Relaxed structures from a DFT study of a neutral In atom on Si's site in clean Si(001)-2×1

They can include metastable forms and reference structures, such as a clean host or a free molecule. Learned potentials proposed many of the starting structures, and made any amorphous part.

A slab (H32InSi223, net moment 1 μB), relaxed in r2SCAN+rVV10 with the first 64 atoms held:
256
Lattice="15.3748 0 0 0 15.3748 0 0 0 32.5" pbc="T T F"
H 1.133 1.922 6
H 2.711 1.922 6
H 4.977 1.922 6
H 6.554 1.922 6
H 8.82 1.922 6
H 10.398 1.922 6
H 12.664 1.922 6
H 14.242 1.922 6
H 1.133 5.766 6
H 2.711 5.766 6
H 4.977 5.766 6
H 6.554 5.766 6
H 8.82 5.766 6
H 10.398 5.766 6
H 12.664 5.766 6
H 14.242 5.766 6
H 1.133 9.609 6
H 2.711 9.609 6
H 4.977 9.609 6
H 6.554 9.609 6
H 8.82 9.609 6
H 10.398 9.609 6
H 12.664 9.609 6
H 14.242 9.609 6
H 1.133 13.453 6
H 2.711 13.453 6
H 4.977 13.453 6
H 6.554 13.453 6
H 8.82 13.453 6
H 10.398 13.453 6
H 12.664 13.453 6
H 14.242 13.453 6
Si 0 1.922 6.968
Si 3.844 1.922 6.968
Si 7.687 1.922 6.968
Si 11.531 1.922 6.968
Si 0 5.766 6.968
Si 3.844 5.766 6.968
Si 7.687 5.766 6.968
Si 11.531 5.766 6.968
Si 0 9.609 6.968
Si 3.844 9.609 6.968
Si 7.687 9.609 6.968
Si 11.531 9.609 6.968
Si 0 13.453 6.968
Si 3.844 13.453 6.968
Si 7.687 13.453 6.968
Si 11.531 13.453 6.968
Si 0 0 8.327
Si 3.844 0 8.327
Si 7.687 0 8.327
Si 11.531 0 8.327
Si 0 3.844 8.327
Si 3.844 3.844 8.327
Si 7.687 3.844 8.327
Si 11.531 3.844 8.327
Si 0 7.687 8.327
Si 3.844 7.687 8.327
Si 7.687 7.687 8.327
Si 11.531 7.687 8.327
Si 0 11.531 8.327
Si 3.844 11.531 8.327
Si 7.687 11.531 8.327
Si 11.531 11.531 8.327
Si 1.922 0.002 9.679
Si 5.766 0 9.688
Si 9.61 0.001 9.68
Si 13.453 0 9.688
Si 1.922 3.844 9.68
Si 5.766 3.844 9.688
Si 9.609 3.844 9.68
Si 13.453 3.844 9.688
Si 1.922 7.687 9.68
Si 5.766 7.687 9.688
Si 9.61 7.687 9.681
Si 13.453 7.687 9.688
Si 1.921 11.53 9.68
Si 5.766 11.531 9.689
Si 9.609 11.531 9.681
Si 13.453 11.531 9.689
Si 1.922 1.924 11.035
Si 5.766 1.922 11.049
Si 9.609 1.922 11.036
Si 13.452 1.922 11.049
Si 1.922 5.765 11.036
Si 9.609 5.765 11.036
Si 1.921 9.607 11.035
Si 5.766 9.608 11.05
Si 9.609 9.608 11.036
Si 1.922 13.455 11.032
Si 9.609 13.453 11.034
Si 5.766 5.765 11.051
Si 13.453 5.765 11.051
Si 13.453 9.608 11.05
Si 5.766 13.453 11.051
Si 13.453 13.453 11.051
Si 0.009 1.923 12.4
Si 3.835 1.924 12.4
Si 7.696 1.922 12.401
Si 11.522 1.924 12.402
Si 0.009 5.764 12.402
Si 3.835 5.765 12.402
Si 7.696 5.765 12.403
Si 11.522 5.765 12.403
Si 0.008 9.607 12.402
Si 3.835 9.607 12.401
Si 7.696 9.607 12.402
Si 11.523 9.609 12.402
Si 0.011 13.456 12.399
Si 3.833 13.453 12.399
Si 7.697 13.453 12.402
Si 11.521 13.454 12.402
Si 0.009 0.003 13.759
Si 3.825 0.001 13.757
Si 7.697 0.001 13.761
Si 11.512 0.002 13.76
Si 0.016 3.842 13.762
Si 3.835 3.844 13.763
Si 7.705 3.843 13.762
Si 11.521 3.844 13.764
Si 0.009 7.684 13.762
Si 3.829 7.686 13.762
Si 7.697 7.686 13.763
Si 11.514 7.687 13.762
Si 0.023 11.533 13.754
Si 3.831 11.53 13.756
Si 7.705 11.53 13.759
Si 11.521 11.532 13.76
Si 1.917 0.001 15.145
Si 5.758 -0.001 15.088
Si 9.604 0.005 15.149
Si 13.447 0.007 15.09
Si 1.926 3.84 15.148
Si 5.771 3.844 15.095
Si 13.457 3.844 15.095
Si 1.919 7.683 15.148
Si 5.762 7.684 15.096
Si 13.448 7.686 15.093
Si 1.927 11.526 15.148
Si 5.767 11.531 15.084
Si 9.613 11.529 15.148
Si 13.465 11.541 15.081
Si 9.613 3.843 15.151
Si 9.605 7.687 15.15
Si 5.763 1.918 16.438
Si 13.446 1.924 16.446
Si 5.771 5.763 16.448
Si 13.449 5.764 16.446
Si 5.766 9.613 16.434
Si 13.465 9.621 16.423
Si 5.759 13.45 16.431
Si 13.456 13.46 16.433
Si 1.92 1.92 16.521
Si 9.606 1.925 16.527
Si 1.923 5.761 16.519
Si 9.609 5.765 16.522
Si 1.926 9.602 16.522
Si 9.611 9.608 16.521
Si 1.921 13.452 16.512
Si 9.607 13.454 16.514
Si 3.885 1.912 17.839
Si 7.638 1.922 17.842
Si 15.329 1.92 17.839
Si 3.886 5.753 17.84
Si 11.568 5.765 17.847
Si 15.335 5.764 17.838
Si 3.892 9.599 17.84
Si 7.642 9.608 17.836
Si 11.592 9.624 17.819
Si 15.334 9.606 17.836
Si 3.88 13.447 17.833
Si 7.639 13.45 17.825
Si 11.574 13.464 17.827
Si 15.336 13.456 17.832
Si 11.566 1.931 17.853
Si 7.653 5.765 17.85
Si 11.599 0.002 19.202
Si 3.881 3.831 19.202
Si 7.599 3.842 19.209
Si 15.285 3.843 19.196
Si 11.546 3.854 19.227
Si 3.945 7.672 19.198
Si 7.666 7.693 19.203
Si 11.641 7.707 19.171
Si 15.343 7.683 19.201
Si 3.878 11.525 19.192
Si 7.606 11.534 19.19
Si 11.575 11.545 19.181
Si 15.297 11.533 19.187
Si 3.922 15.364 19.197
Si 7.635 15.364 19.19
Si 15.334 15.373 19.199
Si 1.889 3.829 20.426
Si 1.962 7.689 20.424
Si 9.677 7.802 20.378
Si 1.892 11.527 20.43
Si 9.591 11.588 20.415
Si 1.947 15.371 20.435
Si 9.612 15.354 20.429
Si 9.556 3.778 20.452
Si 5.734 3.824 20.689
Si 13.421 3.837 20.682
Si 5.81 7.663 20.689
Si 13.481 7.679 20.682
Si 5.735 11.527 20.662
Si 13.429 11.539 20.658
Si 5.787 15.358 20.675
Si 13.473 15.371 20.672
Si 1.931 5.759 21.736
Si 9.609 9.681 21.709
Si 1.914 1.915 21.774
Si 9.593 1.871 21.753
Si 1.928 9.605 21.766
Si 1.916 13.447 21.763
Si 9.599 13.464 21.782
In 9.64 5.853 21.996
Si 5.762 1.898 22.085
Si 13.445 1.916 22.075
Si 5.719 5.737 22.112
Si 13.518 5.751 22.099
Si 5.758 9.601 22.055
Si 13.48 9.615 22.054
Si 5.761 13.436 22.08
Si 13.448 13.449 22.076
Si 7.817 9.646 23.226
Si 11.431 9.577 23.246
Si 3.727 1.799 23.323
Si 11.391 1.838 23.269
Si 0.1 2.026 23.32
Si 7.801 1.953 23.316
Si 0.168 5.648 23.297
Si 3.69 5.86 23.302
Si 3.74 9.495 23.314
Si 0.12 9.717 23.317
Si 0.108 13.343 23.311
Si 7.786 13.286 23.331
Si 3.725 13.549 23.311
Si 11.418 13.577 23.323
Si 7.516 5.548 23.643
Si 11.773 5.749 23.699
Si 1.009 7.689 24.047
Si 2.848 11.52 24.05
Si 10.505 11.557 24.048
Si 8.694 15.306 24.047
Si 2.836 3.824 24.055
Si 10.59 3.866 24.121
Si 8.44 7.558 24.11
Si 0.98 15.372 24.055
Si 10.756 7.677 24.462
Si 10.913 0.026 24.768
Si 0.621 3.839 24.778
Si 3.224 7.679 24.769
Si 8.289 11.438 24.754
Si 0.627 11.531 24.774
Si 3.2 15.359 24.773
Si 8.33 3.706 24.858

A slab (H32InSi223, net moment 1 μB), relaxed in r2SCAN+rVV10 with the first 64 atoms held:
256
Lattice="15.3748 0 0 0 15.3748 0 0 0 32.5" pbc="T T F"
H 1.133 1.922 6
H 2.711 1.922 6
H 4.977 1.922 6
H 6.554 1.922 6
H 8.82 1.922 6
H 10.398 1.922 6
H 12.664 1.922 6
H 14.242 1.922 6
H 1.133 5.766 6
H 2.711 5.766 6
H 4.977 5.766 6
H 6.554 5.766 6
H 8.82 5.766 6
H 10.398 5.766 6
H 12.664 5.766 6
H 14.242 5.766 6
H 1.133 9.609 6
H 2.711 9.609 6
H 4.977 9.609 6
H 6.554 9.609 6
H 8.82 9.609 6
H 10.398 9.609 6
H 12.664 9.609 6
H 14.242 9.609 6
H 1.133 13.453 6
H 2.711 13.453 6
H 4.977 13.453 6
H 6.554 13.453 6
H 8.82 13.453 6
H 10.398 13.453 6
H 12.664 13.453 6
H 14.242 13.453 6
Si 0 1.922 6.968
Si 3.844 1.922 6.968
Si 7.687 1.922 6.968
Si 11.531 1.922 6.968
Si 0 5.766 6.968
Si 3.844 5.766 6.968
Si 7.687 5.766 6.968
Si 11.531 5.766 6.968
Si 0 9.609 6.968
Si 3.844 9.609 6.968
Si 7.687 9.609 6.968
Si 11.531 9.609 6.968
Si 0 13.453 6.968
Si 3.844 13.453 6.968
Si 7.687 13.453 6.968
Si 11.531 13.453 6.968
Si 0 0 8.327
Si 3.844 0 8.327
Si 7.687 0 8.327
Si 11.531 0 8.327
Si 0 3.844 8.327
Si 3.844 3.844 8.327
Si 7.687 3.844 8.327
Si 11.531 3.844 8.327
Si 0 7.687 8.327
Si 3.844 7.687 8.327
Si 7.687 7.687 8.327
Si 11.531 7.687 8.327
Si 0 11.531 8.327
Si 3.844 11.531 8.327
Si 7.687 11.531 8.327
Si 11.531 11.531 8.327
Si 1.921 0.002 9.679
Si 5.766 0 9.688
Si 9.609 0.001 9.68
Si 13.453 0 9.688
Si 1.922 3.844 9.68
Si 5.766 3.844 9.688
Si 9.61 3.844 9.68
Si 13.453 3.844 9.688
Si 1.922 7.687 9.68
Si 5.765 7.687 9.688
Si 9.609 7.687 9.681
Si 13.453 7.687 9.688
Si 1.922 11.531 9.68
Si 5.766 11.531 9.689
Si 9.61 11.531 9.681
Si 13.453 11.531 9.689
Si 1.922 1.923 11.035
Si 5.766 1.922 11.05
Si 9.609 1.922 11.035
Si 13.453 1.922 11.05
Si 1.922 5.765 11.036
Si 9.609 5.765 11.036
Si 1.922 9.608 11.035
Si 9.609 9.609 11.036
Si 1.921 13.455 11.032
Si 9.609 13.453 11.035
Si 5.766 5.765 11.05
Si 13.453 5.765 11.051
Si 5.766 9.608 11.05
Si 13.453 9.608 11.05
Si 5.766 13.453 11.05
Si 13.453 13.453 11.051
Si 0.008 1.923 12.401
Si 3.835 1.924 12.4
Si 7.696 1.923 12.402
Si 11.523 1.923 12.402
Si 0.009 5.764 12.402
Si 3.835 5.765 12.402
Si 7.696 5.764 12.403
Si 11.522 5.765 12.403
Si 0.009 9.606 12.401
Si 3.835 9.607 12.402
Si 7.696 9.608 12.402
Si 11.523 9.608 12.402
Si 0.011 13.453 12.399
Si 3.833 13.457 12.398
Si 7.697 13.454 12.402
Si 11.521 13.454 12.402
Si 0.019 0 13.757
Si 3.835 0.004 13.759
Si 7.706 0.002 13.76
Si 11.521 0.002 13.761
Si 0.009 3.843 13.763
Si 3.828 3.843 13.762
Si 7.697 3.843 13.764
Si 11.514 3.844 13.762
Si 0.016 7.685 13.762
Si 3.835 7.685 13.762
Si 7.704 7.686 13.761
Si 11.521 7.686 13.763
Si 0.013 11.53 13.756
Si 3.821 11.534 13.754
Si 7.697 11.531 13.76
Si 11.513 11.531 13.759
Si 1.927 0 15.145
Si 5.771 0.007 15.09
Si 9.614 0.004 15.15
Si 13.46 -0.001 15.088
Si 1.919 3.84 15.148
Si 5.761 3.844 15.096
Si 13.447 3.844 15.094
Si 1.925 7.683 15.148
Si 5.771 7.686 15.094
Si 9.613 7.686 15.15
Si 13.457 7.684 15.095
Si 1.917 11.525 15.148
Si 5.753 11.541 15.081
Si 9.605 11.529 15.148
Si 13.452 11.531 15.083
Si 9.605 3.844 15.151
Si 5.773 1.924 16.446
Si 13.455 1.919 16.437
Si 5.769 5.764 16.446
Si 13.447 5.763 16.448
Si 5.754 9.621 16.422
Si 13.453 9.613 16.433
Si 5.763 13.46 16.434
Si 13.459 13.45 16.431
Si 1.925 1.919 16.521
Si 9.612 1.925 16.527
Si 1.921 5.761 16.519
Si 9.609 5.765 16.522
Si 1.919 9.601 16.522
Si 9.607 9.608 16.521
Si 1.923 13.452 16.512
Si 9.61 13.454 16.514
Si 3.89 1.919 17.84
Si 11.579 1.922 17.841
Si 15.334 1.913 17.838
Si 3.884 5.763 17.839
Si 7.651 5.765 17.848
Si 11.566 5.765 17.85
Si 15.333 5.754 17.839
Si 3.886 9.605 17.837
Si 7.626 9.625 17.819
Si 11.577 9.607 17.834
Si 15.327 9.598 17.839
Si 11.579 13.449 17.825
Si 15.339 13.447 17.832
Si 3.883 13.456 17.833
Si 7.644 13.466 17.828
Si 7.652 1.932 17.854
Si 7.619 0.002 19.204
Si 3.935 3.842 19.197
Si 11.619 3.842 19.208
Si 15.339 3.831 19.201
Si 7.672 3.854 19.228
Si 3.877 7.682 19.202
Si 7.578 7.708 19.171
Si 11.552 7.693 19.202
Si 15.274 7.671 19.199
Si 3.923 11.532 19.187
Si 7.643 11.546 19.182
Si 11.611 11.532 19.188
Si 15.341 11.524 19.191
Si 3.885 15.372 19.201
Si 11.582 15.365 19.188
Si 15.297 15.365 19.195
Si 1.956 3.829 20.425
Si 1.882 7.689 20.424
Si 9.541 7.806 20.377
Si 1.952 11.526 20.429
Si 9.627 11.59 20.415
Si 1.896 15.371 20.434
Si 9.607 15.356 20.43
Si 9.662 3.781 20.454
Si 5.798 3.835 20.684
Si 13.485 3.826 20.687
Si 5.738 7.678 20.683
Si 13.408 7.662 20.689
Si 5.789 11.54 20.66
Si 13.483 11.524 20.66
Si 5.745 15.37 20.675
Si 13.43 15.358 20.672
Si 1.914 5.759 21.735
Si 9.612 9.683 21.71
Si 1.928 1.916 21.774
Si 9.626 1.874 21.754
Si 1.916 9.605 21.766
Si 1.924 13.447 21.763
Si 9.622 13.466 21.781
In 9.581 5.859 21.997
Si 5.774 1.915 22.08
Si 13.456 1.898 22.081
Si 13.499 5.736 22.112
Si 5.701 5.75 22.099
Si 5.739 9.615 22.055
Si 13.46 9.599 22.055
Si 5.771 13.448 22.08
Si 13.455 13.434 22.075
Si 7.789 9.575 23.246
Si 11.402 9.645 23.228
Si 0.114 1.798 23.321
Si 7.83 1.835 23.271
Si 3.742 2.024 23.321
Si 11.419 1.957 23.315
Si 3.676 5.647 23.297
Si 0.154 5.857 23.302
Si 0.104 9.491 23.314
Si 3.724 9.718 23.318
Si 3.733 13.342 23.31
Si 11.434 13.284 23.33
Si 0.115 13.544 23.308
Si 7.804 13.576 23.323
Si 11.703 5.544 23.646
Si 7.449 5.743 23.697
Si 2.835 7.69 24.047
Si 0.993 11.516 24.05
Si 8.716 11.554 24.048
Si 10.538 15.307 24.048
Si 2.852 15.371 24.05
Si 1.007 3.821 24.055
Si 8.634 3.862 24.123
Si 10.78 7.555 24.109
Si 8.463 7.673 24.459
Si 8.319 0.025 24.769
Si 3.224 3.838 24.778
Si 0.62 7.676 24.769
Si 10.932 11.437 24.756
Si 3.213 11.531 24.775
Si 0.632 15.355 24.771
Si 10.894 3.702 24.868

A slab (H32InSi223, net moment 1 μB), relaxed in r2SCAN+rVV10 with the first 64 atoms held:
256
Lattice="15.3748 0 0 0 15.3748 0 0 0 32.5" pbc="T T F"
H 1.133 1.922 6
H 2.711 1.922 6
H 4.977 1.922 6
H 6.554 1.922 6
H 8.82 1.922 6
H 10.398 1.922 6
H 12.664 1.922 6
H 14.242 1.922 6
H 1.133 5.766 6
H 2.711 5.766 6
H 4.977 5.766 6
H 6.554 5.766 6
H 8.82 5.766 6
H 10.398 5.766 6
H 12.664 5.766 6
H 14.242 5.766 6
H 1.133 9.609 6
H 2.711 9.609 6
H 4.977 9.609 6
H 6.554 9.609 6
H 8.82 9.609 6
H 10.398 9.609 6
H 12.664 9.609 6
H 14.242 9.609 6
H 1.133 13.453 6
H 2.711 13.453 6
H 4.977 13.453 6
H 6.554 13.453 6
H 8.82 13.453 6
H 10.398 13.453 6
H 12.664 13.453 6
H 14.242 13.453 6
Si 0 1.922 6.968
Si 3.844 1.922 6.968
Si 7.687 1.922 6.968
Si 11.531 1.922 6.968
Si 0 5.766 6.968
Si 3.844 5.766 6.968
Si 7.687 5.766 6.968
Si 11.531 5.766 6.968
Si 0 9.609 6.968
Si 3.844 9.609 6.968
Si 7.687 9.609 6.968
Si 11.531 9.609 6.968
Si 0 13.453 6.968
Si 3.844 13.453 6.968
Si 7.687 13.453 6.968
Si 11.531 13.453 6.968
Si 0 0 8.327
Si 3.844 0 8.327
Si 7.687 0 8.327
Si 11.531 0 8.327
Si 0 3.844 8.327
Si 3.844 3.844 8.327
Si 7.687 3.844 8.327
Si 11.531 3.844 8.327
Si 0 7.687 8.327
Si 3.844 7.687 8.327
Si 7.687 7.687 8.327
Si 11.531 7.687 8.327
Si 0 11.531 8.327
Si 3.844 11.531 8.327
Si 7.687 11.531 8.327
Si 11.531 11.531 8.327
Si 1.922 0 9.681
Si 5.766 0 9.687
Si 9.609 0 9.681
Si 13.453 0 9.681
Si 1.921 3.843 9.682
Si 5.766 3.844 9.688
Si 9.609 3.843 9.681
Si 13.453 3.843 9.688
Si 1.922 7.687 9.682
Si 5.766 7.687 9.688
Si 9.609 7.687 9.681
Si 13.453 7.687 9.687
Si 1.922 11.532 9.682
Si 5.766 11.531 9.688
Si 9.609 11.531 9.681
Si 13.453 11.532 9.688
Si 1.922 1.92 11.038
Si 5.766 1.921 11.049
Si 9.608 1.921 11.037
Si 13.453 1.917 11.043
Si 1.922 5.765 11.038
Si 9.608 5.765 11.037
Si 13.453 5.766 11.048
Si 1.922 9.609 11.038
Si 9.609 9.61 11.037
Si 13.453 9.609 11.048
Si 1.923 13.454 11.038
Si 5.766 13.454 11.049
Si 9.608 13.454 11.037
Si 13.453 13.458 11.043
Si 5.766 5.766 11.05
Si 5.766 9.609 11.05
Si 0.003 1.916 12.398
Si 3.838 1.921 12.403
Si 7.694 1.921 12.403
Si 11.526 1.917 12.396
Si 0.006 5.765 12.402
Si 3.837 5.766 12.404
Si 7.695 5.766 12.404
Si 11.524 5.765 12.401
Si 0.006 9.609 12.402
Si 3.837 9.61 12.404
Si 7.695 9.609 12.404
Si 11.524 9.61 12.401
Si 0.003 13.458 12.398
Si 3.839 13.454 12.403
Si 7.694 13.454 12.403
Si 11.527 13.459 12.396
Si 0.007 0 13.766
Si 3.832 0 13.765
Si 7.694 0 13.766
Si 11.512 0.001 13.764
Si 0.009 3.836 13.752
Si 3.838 3.842 13.762
Si 7.702 3.842 13.761
Si 11.529 3.836 13.751
Si 0.008 7.687 13.763
Si 3.829 7.688 13.763
Si 7.695 7.687 13.764
Si 11.514 7.688 13.761
Si 0.009 11.538 13.752
Si 3.838 11.533 13.762
Si 7.702 11.532 13.761
Si 11.529 11.54 13.751
Si 1.921 0 15.148
Si 5.763 0 15.107
Si 13.443 0 15.1
Si 1.917 3.833 15.13
Si 5.771 3.847 15.101
Si 9.624 3.833 15.13
Si 13.457 3.844 15.095
Si 1.917 7.687 15.146
Si 5.761 7.687 15.1
Si 9.606 7.687 15.147
Si 13.445 7.687 15.097
Si 1.917 11.541 15.13
Si 5.771 11.528 15.101
Si 9.624 11.543 15.13
Si 13.457 11.531 15.095
Si 9.601 0 15.154
Si 13.449 1.925 16.448
Si 13.453 5.765 16.448
Si 13.453 9.609 16.448
Si 13.45 13.45 16.447
Si 1.928 1.922 16.515
Si 5.767 1.926 16.454
Si 9.602 1.925 16.521
Si 1.914 5.748 16.495
Si 9.619 5.746 16.496
Si 5.765 5.767 16.452
Si 1.914 9.627 16.495
Si 5.765 9.608 16.453
Si 9.619 9.629 16.495
Si 5.766 13.449 16.454
Si 1.928 13.452 16.515
Si 9.602 13.45 16.521
Si 11.561 1.927 17.843
Si 15.341 1.922 17.833
Si 3.857 5.759 17.821
Si 7.675 5.757 17.818
Si 11.566 5.768 17.841
Si 15.341 5.769 17.837
Si 3.858 9.615 17.822
Si 7.676 9.619 17.818
Si 11.566 9.607 17.841
Si 15.341 9.606 17.837
Si 11.561 13.447 17.843
Si 15.341 13.453 17.833
Si 3.883 1.926 17.851
Si 7.647 1.93 17.859
Si 3.883 13.448 17.851
Si 7.647 13.445 17.859
Si 3.839 7.687 19.132
Si 7.754 7.688 19.119
Si 3.926 0 19.207
Si 7.641 0 19.215
Si 11.605 0 19.193
Si 15.348 0 19.189
Si 15.303 3.844 19.189
Si 3.878 3.851 19.208
Si 7.594 3.86 19.219
Si 11.558 3.852 19.209
Si 11.631 7.687 19.211
Si 15.344 7.687 19.209
Si 3.879 11.523 19.208
Si 7.594 11.516 19.219
Si 11.558 11.523 19.209
Si 15.303 11.531 19.189
Si 1.95 0 20.443
Si 9.635 0 20.441
Si 1.893 3.846 20.443
Si 1.942 7.686 20.445
Si 9.66 7.688 20.432
Si 1.893 11.527 20.443
Si 9.57 3.847 20.458
Si 9.57 11.529 20.458
Si 13.483 0 20.648
Si 5.786 0 20.701
Si 5.725 3.816 20.708
Si 13.433 3.835 20.656
Si 13.492 7.688 20.662
Si 13.433 11.54 20.656
Si 5.725 11.559 20.708
In 5.816 7.687 20.754
Si 1.912 1.923 21.772
Si 9.607 1.92 21.783
Si 1.943 5.762 21.788
Si 9.582 5.785 21.799
Si 1.942 9.612 21.787
Si 9.581 9.591 21.799
Si 1.913 13.45 21.772
Si 9.607 13.455 21.784
Si 13.503 5.758 22.049
Si 13.502 9.616 22.05
Si 5.748 1.908 22.098
Si 13.46 1.912 22.054
Si 5.748 13.468 22.098
Si 13.46 13.463 22.055
Si 5.736 5.613 22.23
Si 5.736 9.762 22.229
Si 3.704 1.826 23.338
Si 11.442 1.79 23.303
Si 0.096 2.023 23.312
Si 7.795 2.018 23.337
Si 0.128 5.645 23.328
Si 11.477 5.777 23.277
Si 11.476 9.599 23.278
Si 0.128 9.728 23.328
Si 0.096 13.352 23.31
Si 7.795 13.357 23.336
Si 3.704 13.551 23.338
Si 11.442 13.586 23.304
Si 7.775 5.58 23.387
Si 3.709 5.817 23.403
Si 3.709 9.558 23.402
Si 7.774 9.793 23.387
Si 0.979 0 24.055
Si 8.704 0 24.056
Si 2.771 3.821 24.132
Si 10.571 3.787 24.083
Si 0.982 7.687 24.075
Si 8.484 7.687 24.07
Si 2.771 11.556 24.129
Si 10.571 11.589 24.084
Si 10.773 7.687 24.42
Si 3.193 0.001 24.783
Si 10.927 0.001 24.788
Si 0.539 3.818 24.807
Si 8.373 3.796 24.828
Si 3.194 7.688 24.793
Si 0.541 11.556 24.805
Si 8.374 11.579 24.826
